Relaxed point defects in BaTiO3 (Amm2)

Each is one defect in a periodic cell, named by the atoms that it adds and removes. Nearby atoms may have rearranged, and its site needn't be the most stable one. Unless it was free, the lattice is the bulk crystal's, which may come from another functional.

One interstitial F atom (Ba12FO36Ti12, charge -1), loosely relaxed in r2SCAN:
61
Lattice="-7.9264 0 -5.7488 -3.9632 -8.5744 -2.8744 -3.9632 -2.8581 8.6232" pbc="T T T"
O -10.013 -7.105 -7.102
O -9.766 -4.215 -7.015
Ti -9.945 -8.517 -5.801
O -7.977 -8.51 -5.711
Ba -7.93 -5.695 -5.722
Ba -7.921 -0.17 -5.719
O -11.886 -8.556 -5.621
O -7.858 -2.889 -5.604
O -6.139 -7.159 -4.265
O -13.854 -10.016 -4.218
O -9.911 -7.079 -4.185
O -5.845 -4.351 -4.158
O -9.918 -4.275 -4.155
O -5.962 -1.349 -4.185
Ti -5.724 -5.785 -2.977
Ti -9.825 -5.694 -2.873
Ba -7.939 -8.553 -2.848
Ba -11.913 -8.539 -2.828
O -7.949 -5.705 -2.779
Ba -7.894 -2.872 -2.846
F -3.968 -4.906 -2.018
O -13.691 -9.998 -1.362
O -5.832 -7.116 -1.374
O -9.897 -9.941 -1.322
O -9.906 -7.129 -1.329
O -9.894 -4.233 -1.305
O -6.078 -4.188 -1.271
O -1.983 -1.451 -1.31
O -5.945 -1.408 -1.312
Ti -14.129 -8.639 -0.09
Ti -10.004 -8.552 -0.072
Ti -5.953 -8.55 -0.092
Ti -2.02 -2.894 -0.056
Ti -5.965 -2.842 -0.07
O -7.852 -8.522 0.013
Ba -11.926 -5.709 0.018
Ba -7.905 -5.694 0.008
Ti -9.879 -2.801 -0.047
O -11.835 -8.551 0.085
O -7.923 -2.826 0.11
O -3.945 -2.85 0.099
Ba -3.958 -5.733 0.262
O -9.885 -9.998 1.532
O -9.887 -7.097 1.534
O -9.903 -4.327 1.544
O -5.941 -7.052 1.574
O -5.953 -4.268 1.588
O -1.949 -1.369 1.557
Ba -7.9 -8.508 2.723
Ti -9.916 -5.71 2.797
Ti -5.968 -5.643 2.864
Ba -7.934 -2.811 2.909
Ba -3.958 -2.828 2.917
O -7.935 -5.671 2.979
O -4.015 -5.692 3.033
O -5.946 -4.218 4.437
O -6.048 -7.199 4.489
O -7.934 -9.252 5.077
Ba -7.933 -5.488 5.731
Ti -5.918 -2.768 5.725
O -3.965 -2.814 5.847

One interstitial F atom (Ba12FO36Ti12, charge +1), loosely relaxed in r2SCAN:
61
Lattice="-7.9264 0 -5.7488 -3.9632 -8.5744 -2.8744 -3.9632 -2.8581 8.6232" pbc="T T T"
O -9.939 -7.237 -7.084
O -9.92 -4.335 -7.116
Ti -9.981 -8.632 -5.831
Ba -7.958 -5.799 -5.771
O -7.945 -2.913 -5.685
O -11.9 -8.639 -5.631
O -5.971 -4.303 -4.264
O -9.929 -7.176 -4.211
O -5.97 -7.144 -4.205
O -9.927 -4.406 -4.231
O -5.969 -1.44 -4.221
Ti -9.904 -5.772 -2.969
Ti -5.988 -5.712 -3.011
Ba -8.036 -8.673 -2.914
O -3.964 -5.737 -2.852
Ba -7.939 -2.918 -2.856
Ba -3.991 -2.896 -2.876
Ba -11.87 -8.64 -2.808
O -11.922 -5.783 -2.799
O -7.958 -5.746 -2.843
O -3.952 -0.068 -2.796
O -5.972 -8.123 -1.533
O -13.878 -10.024 -1.355
O -5.967 -4.262 -1.376
O -9.917 -1.508 -1.366
O -9.902 -7.242 -1.32
O -5.949 -6.715 -1.275
O -9.925 -4.309 -1.343
O -5.977 -1.528 -1.335
O -1.993 -1.525 -1.311
Ti -13.922 -8.631 -0.094
Ti -9.932 -8.637 -0.072
Ti -2 -2.978 -0.136
Ti -5.96 -2.924 -0.093
Ba -11.896 -5.794 -0.003
Ba -7.99 -5.749 0.047
Ba -3.932 -5.749 0.042
Ti -9.923 -3.012 -0.003
O -11.879 -8.637 0.086
O -7.949 -2.914 0.079
O -3.971 -2.935 0.073
O -7.929 -8.65 0.159
Ti -5.995 -8.629 0.322
O -9.925 -7.161 1.55
O -5.964 -4.404 1.545
O -9.916 -4.348 1.493
O -9.921 -10.11 1.566
O -5.96 -7.233 1.555
F -2.008 -1.763 1.576
O -5.945 -1.462 1.562
Ti -9.934 -5.813 2.821
Ba -11.832 -2.941 2.831
Ba -7.974 -8.638 2.934
O -7.942 -5.77 2.946
Ti -5.954 -5.698 2.884
Ba -7.946 -2.905 2.886
Ba -4.001 -2.938 2.903
O -5.946 -7.228 4.408
O -5.958 -4.342 4.392
Ti -5.988 -2.902 5.695
O -3.963 -2.92 5.82

One interstitial F atom (Ba12FO36Ti12, charge +3), loosely relaxed in r2SCAN:
61
Lattice="-7.9264 0 -5.7488 -3.9632 -8.5744 -2.8744 -3.9632 -2.8581 8.6232" pbc="T T T"
O -9.906 -7.284 -7.091
O -9.946 -4.323 -7.117
Ti -9.894 -8.664 -5.83
O -11.889 -8.637 -5.693
O -7.952 -2.939 -5.699
O -9.915 -4.344 -4.287
O -9.866 -7.163 -4.212
O -6.301 -6.702 -4.236
O -5.93 -4.32 -4.167
O -5.914 -1.481 -4.193
Ba -11.908 -8.622 -2.895
Ba -7.898 -8.643 -2.875
Ti -9.937 -5.871 -2.886
Ba -7.927 -2.891 -2.869
O -11.863 -5.794 -2.838
O -3.998 -5.8 -2.808
O -7.94 -5.708 -2.755
Ti -5.858 -5.541 -2.661
O -13.907 -10.077 -1.396
O -9.911 -7.224 -1.392
O -5.946 -7.201 -1.388
O -9.912 -4.327 -1.37
O -9.921 -1.523 -1.369
O -5.926 -4.282 -1.325
O -5.929 -1.498 -1.337
Ti -13.859 -8.634 -0.124
Ti -9.882 -8.618 -0.085
Ti -5.93 -8.614 -0.11
Ti -9.867 -2.857 -0.087
O -11.91 -8.656 0.014
O -7.961 -8.633 0.023
Ba -11.885 -5.813 -0.004
Ba -7.947 -5.767 0.032
Ba -3.943 -5.809 0.039
O -7.938 -2.911 0.047
Ti -5.902 -2.796 -0.002
Ti -1.969 -3.105 0.074
O -3.959 -2.89 0.051
O -9.916 -10.108 1.417
O -9.927 -7.23 1.505
O -5.955 -7.204 1.483
O -9.912 -4.435 1.543
O -5.944 -4.389 1.501
O -5.948 -1.474 1.473
O -1.979 -1.432 1.486
Ti -5.966 -5.78 2.73
Ba -11.982 -8.616 2.757
Ti -9.902 -5.822 2.784
Ba -7.976 -2.935 2.804
Ba -3.925 -2.928 2.824
Ba -7.92 -8.628 2.858
O -7.927 -5.816 2.906
Ba -11.758 -3.016 2.966
O -9.57 -10.693 4.279
O -5.94 -4.426 4.29
O -5.964 -7.281 4.386
Ti -5.998 -2.981 5.388
Ba -7.894 -5.768 5.742
O -3.962 -3.006 5.709
O -7.856 -2.943 5.787
F -5.925 -4.484 7.19

One interstitial F atom (Ba12FO36Ti12, atomic moments summing to 0.9 μB), loosely relaxed in r2SCAN:
61
Lattice="-7.9264 0 -5.7488 -3.9632 -8.5744 -2.8744 -3.9632 -2.8581 8.6232" pbc="T T T"
O -9.956 -7.159 -7.111
Ti -9.923 -8.554 -5.854
O -11.939 -8.578 -5.689
O -7.959 -8.573 -5.67
Ba -7.916 -5.824 -5.7
O -7.762 -2.5 -5.346
O -9.948 -7.099 -4.23
O -6.017 -7.138 -4.239
O -9.96 -4.286 -4.205
O -5.973 -4.318 -4.22
O -5.876 -1.338 -4.202
Ti -9.921 -5.681 -2.983
Ti -5.935 -5.713 -2.988
Ba -11.9 -8.558 -2.901
Ba -7.988 -8.534 -2.866
O -4.067 -5.828 -2.945
Ba -4.021 -2.812 -2.911
O -7.984 -5.714 -2.804
Ba -7.931 -2.859 -2.813
F -2.582 -4.479 -1.619
O -13.895 -10.003 -1.406
O -9.932 -4.239 -1.366
O -9.953 -9.95 -1.333
O -9.963 -7.172 -1.334
O -5.993 -7.182 -1.328
O -5.953 -4.254 -1.346
O -5.971 -1.457 -1.328
O -2.055 -1.405 -1.329
Ti -13.88 -8.625 -0.178
Ti -9.935 -8.557 -0.08
Ba -11.898 -5.665 -0.11
Ti -9.931 -2.855 -0.089
Ti -5.966 -2.861 -0.09
Ti -5.964 -8.528 -0.042
Ba -7.962 -5.709 -0.021
Ba -4.03 -5.742 0.039
O -11.985 -8.57 0.064
O -7.992 -8.561 0.077
O -7.946 -2.848 0.063
O -3.983 -2.849 0.081
Ti -2.039 -2.675 0.068
O -9.954 -10.036 1.534
O -5.982 -10.024 1.52
O -9.956 -7.082 1.542
O -5.994 -7.125 1.505
O -9.909 -4.295 1.495
O -5.98 -4.31 1.522
O -2.048 -1.382 1.536
O -12.703 -6.544 2.067
Ba -7.977 -8.566 2.845
Ti -9.912 -5.685 2.775
Ti -5.98 -5.704 2.787
O -7.933 -5.702 2.939
O -4.01 -5.713 2.914
Ba -7.938 -2.85 2.863
Ba -4.019 -2.841 2.883
O -5.987 -7.194 4.363
O -5.983 -4.256 4.39
Ba -7.948 -11.38 5.725
Ti -5.979 -2.863 5.688
O -3.996 -2.854 5.799

One interstitial F atom (Ba12FO36Ti12, charge +2, atomic moments summing to 0.9 μB), loosely relaxed in r2SCAN:
61
Lattice="-7.9264 0 -5.7488 -3.9632 -8.5744 -2.8744 -3.9632 -2.8581 8.6232" pbc="T T T"
O -9.9 -7.048 -7.055
Ti -9.868 -8.602 -5.703
O -11.905 -8.514 -5.655
O -7.934 -8.505 -5.647
Ba -7.869 -5.651 -5.645
O -7.94 -2.79 -5.644
O -13.876 -10.011 -4.209
O -9.907 -7.061 -4.214
O -5.902 -7.047 -4.172
O -9.914 -4.261 -4.204
O -5.921 -4.262 -4.169
O -5.937 -1.296 -4.198
Ti -9.893 -5.648 -2.959
Ba -11.823 -8.488 -2.899
Ti -5.925 -5.65 -2.93
Ba -7.892 -2.806 -2.875
Ba -7.92 -8.495 -2.836
Ba -3.992 -8.537 -2.791
O -7.912 -5.667 -2.785
Ba -3.965 -2.786 -2.831
O -3.912 -5.631 -2.728
O -13.915 -9.13 -1.463
O -9.913 -4.287 -1.412
O -5.944 -1.362 -1.365
O -13.829 -10.461 -1.31
O -9.943 -9.916 -1.336
O -9.932 -7.135 -1.328
O -5.937 -7.13 -1.288
O -5.935 -4.185 -1.311
O -1.972 -4.181 -1.302
O -1.983 -1.398 -1.297
Ti -9.9 -2.909 -0.217
Ti -9.919 -8.514 -0.083
Ti -5.935 -8.489 -0.019
Ba -11.88 -5.654 0.035
Ba -7.931 -5.686 0.001
O -7.934 -2.822 0.038
Ti -5.939 -2.818 -0.044
Ti -1.964 -2.685 0.048
O -11.934 -8.503 0.114
O -7.94 -8.528 0.083
Ba -3.991 -5.652 0.086
O -3.981 -2.784 0.093
Ti -13.856 -8.474 0.433
O -9.906 -4.317 1.507
O -5.961 -4.236 1.521
O -1.985 -1.365 1.531
O -9.924 -9.979 1.568
O -9.93 -7.057 1.55
O -5.958 -7.068 1.573
Ba -8.015 -8.479 2.819
Ti -9.891 -5.64 2.781
Ti -5.94 -5.604 2.774
O -3.991 -5.661 2.942
Ba -3.981 -2.774 2.873
O -7.919 -5.648 2.969
Ba -7.864 -2.836 2.961
O -5.94 -4.17 4.417
F -5.942 -6.867 4.452
Ti -5.903 -2.798 5.69
O -3.948 -2.825 5.812
